Relaxed structures: Cs2Na2HfTe4

In Cs2Na2HfTe4, every Te atom was replaced by S or Se. Each began in the structure of Cs2Na2HfTe4, and the atoms and the lattice relaxed within its symmetry.

Cs2Na2HfTe4 (C222), relaxed in PBEsol (GPAW):
{"group": "C222", "cell": {"a": 7.191, "b": 14.882, "c": 7.102}, "sites": [["Cs", "4k", 0.25, 0.25, 0.26], ["Hf", "2b", 0, 0.5, 0], ["Na", "2a", 0, 0, 0], ["Na", "2c", 0, 0.5, 0.5], ["Te", "8l", 0.2143, 0.389, 0.7856]]}

Cs2Na2HfTe4 (C222), relaxed in AM05 (SIESTA):
{"group": "C222", "cell": {"a": 7.272, "b": 15.225, "c": 7.246}, "sites": [["Cs", "4k", 0.25, 0.25, 0.2452], ["Hf", "2b", 0, 0.5, 0], ["Na", "2a", 0, 0, 0], ["Na", "2c", 0, 0.5, 0.5], ["Te", "8l", 0.2115, 0.3918, 0.7882]]}

Cs2Na2HfS4 (C222), unstable to distortion according to a learned potential, relaxed in PBEsol (GPAW):
{"group": "C222", "cell": {"a": 6.598, "b": 13.776, "c": 6.548}, "sites": [["Cs", "4k", 0.25, 0.25, 0.2559], ["Hf", "2b", 0, 0.5, 0], ["Na", "2a", 0, 0, 0], ["Na", "2c", 0, 0.5, 0.5], ["S", "8l", 0.2066, 0.3974, 0.793]]}

Cs2Na2HfS4 (C222), unstable to distortion according to a learned potential, relaxed in r2SCAN (VASP):
{"group": "C222", "cell": {"a": 6.64, "b": 13.96, "c": 6.574}, "sites": [["Cs", "4k", 0.25, 0.25, 0.2627], ["Hf", "2b", 0, 0.5, 0], ["Na", "2a", 0, 0, 0], ["Na", "2c", 0, 0.5, 0.5], ["S", "8l", 0.2068, 0.4, 0.7927]]}

Cs2Na2HfS4 (C222), unstable to distortion according to a learned potential, relaxed in AM05 (SIESTA):
{"group": "C222", "cell": {"a": 6.667, "b": 14.039, "c": 6.658}, "sites": [["Cs", "4k", 0.25, 0.25, 0.2432], ["Hf", "2b", 0, 0.5, 0], ["Na", "2a", 0, 0, 0], ["Na", "2c", 0, 0.5, 0.5], ["S", "8l", 0.2038, 0.3995, 0.7961]]}

Cs2Na2HfSe4 (C222), unstable to distortion according to a learned potential, relaxed in HSE06 (VASP):
{"group": "C222", "cell": {"a": 6.899, "b": 14.581, "c": 6.866}, "sites": [["Cs", "4k", 0.25, 0.25, 0.2494], ["Hf", "2b", 0, 0.5, 0], ["Na", "2a", 0, 0, 0], ["Na", "2c", 0, 0.5, 0.5], ["Se", "8l", 0.2073, 0.3981, 0.7923]]}

Cs2Na2HfSe4 (C222), unstable to distortion according to a learned potential, relaxed in AM05 (SIESTA):
{"group": "C222", "cell": {"a": 6.885, "b": 14.47, "c": 6.872}, "sites": [["Cs", "4k", 0.25, 0.25, 0.2443], ["Hf", "2b", 0, 0.5, 0], ["Na", "2a", 0, 0, 0], ["Na", "2c", 0, 0.5, 0.5], ["Se", "8l", 0.2071, 0.3966, 0.7927]]}

Cs2Na2HfSe4 (C222), held on the lattice of Cs2Na2HfTe4, relaxed in HSE06 (VASP):
{"group": "C222", "cell": {"a": 7.298, "b": 15.387, "c": 7.256}, "sites": [["Cs", "4k", 0.25, 0.25, 0.205], ["Hf", "2b", 0, 0.5, 0], ["Na", "2a", 0, 0, 0], ["Na", "2c", 0, 0.5, 0.5], ["Se", "8l", 0.1986, 0.4048, 0.8017]]}

Cs2Na2HfSe4 (C222), held on the lattice of Cs2Na2HfTe4, relaxed in PBEsol (GPAW):
{"group": "C222", "cell": {"a": 7.191, "b": 14.882, "c": 7.102}, "sites": [["Cs", "4k", 0.25, 0.25, 0.2148], ["Hf", "2b", 0, 0.5, 0], ["Na", "2a", 0, 0, 0], ["Na", "2c", 0, 0.5, 0.5], ["Se", "8l", 0.2011, 0.4006, 0.7985]]}

Cs2Na2HfSe4 (C222), held on the lattice of Cs2Na2HfTe4, relaxed in r2SCAN (VASP):
{"group": "C222", "cell": {"a": 7.268, "b": 15.266, "c": 7.189}, "sites": [["Cs", "4k", 0.25, 0.25, 0.2171], ["Hf", "2b", 0, 0.5, 0], ["Na", "2a", 0, 0, 0], ["Na", "2c", 0, 0.5, 0.5], ["Se", "8l", 0.2003, 0.4041, 0.7996]]}

Cs2Na2HfSe4 (C222), held on the lattice of Cs2Na2HfTe4, relaxed in AM05 (SIESTA):
{"group": "C222", "cell": {"a": 7.271, "b": 15.225, "c": 7.246}, "sites": [["Cs", "4k", 0.25, 0.25, 0.204], ["Hf", "2b", 0, 0.5, 0], ["Na", "2a", 0, 0, 0], ["Na", "2c", 0, 0.5, 0.5], ["Se", "8l", 0.1986, 0.4029, 0.8019]]}
